Relaxed surfaces of HfC4Ta4As (P63/mmc)

Miller indices refer to the conventional cell with roughly a = 3.2 Å, c = 27.6 Å. A slab's termination, or an adsorbate's site, needn't be the most stable one. Unless it was free, the lattice is the bulk crystal's, which may come from another functional.

A (0001) slab (4 As, 16 C, 4 Hf and 16 Ta atoms), relaxed in r2SCAN:
40
Lattice="3.2337 0 0 0 5.6009 0 0 0 42.7022" pbc="T T F"
As 1.617 4.752 7.472
Ta 1.617 0.914 9.411
Ta 0 3.703 9.364
C 1.617 2.809 10.531
C 0 5.575 10.492
Ta 0 1.871 11.796
Ta 1.617 4.656 11.787
C 1.617 0.936 13.081
C 0 3.729 13.079
Hf 1.617 2.8 14.411
Hf 0 5.596 14.409
C 0 1.866 15.774
C 1.617 4.667 15.773
Ta 1.617 0.935 17.069
Ta 0 3.735 17.071
C 0 0 18.314
C 1.617 2.8 18.314
Ta 0 1.866 19.454
Ta 1.617 4.667 19.455
As 1.617 0.933 21.351
As 0 3.733 21.351
Ta 0 1.867 23.247
Ta 1.617 4.666 23.248
C 0 0 24.388
C 1.617 2.8 24.388
Ta 1.617 0.934 25.631
Ta 0 3.736 25.633
C 0 1.866 26.929
C 1.617 4.667 26.928
Hf 0 0 28.291
Hf 1.617 2.796 28.293
C 1.617 0.929 29.623
C 0 3.737 29.621
Ta 0 1.855 30.915
Ta 1.617 4.671 30.906
C 0 0.008 32.171
C 1.617 2.775 32.21
Ta 1.617 0.903 33.339
Ta 0 3.714 33.291
As 0 1.951 35.23

A (0001) slab (2 As, 8 C, 2 Hf and 8 Ta atoms), relaxed in r2SCAN with the first 13 atoms held:
20
Lattice="3.2337 0 0 -1.6168 2.8004 0 0 0 40.802" pbc="T T F"
Hf 0 0 12.525
C 1.617 0.933 13.868
Ta 0 1.867 15.173
C 0 0 16.417
Ta 1.617 0.933 17.551
As 0 1.867 19.451
Ta 1.617 0.933 21.351
C 0 0 22.485
Ta 0 1.867 23.729
C 1.617 0.933 25.033
Hf 0 0 26.376
C 0 1.867 27.719
Ta 1.617 0.933 29.024
Ta 0 1.867 7.528
C 0 0 8.621
Ta 1.617 0.933 9.92
C 0 1.867 11.204
C 0 0 30.303
Ta 0 1.867 31.431
As 1.617 0.933 33.427
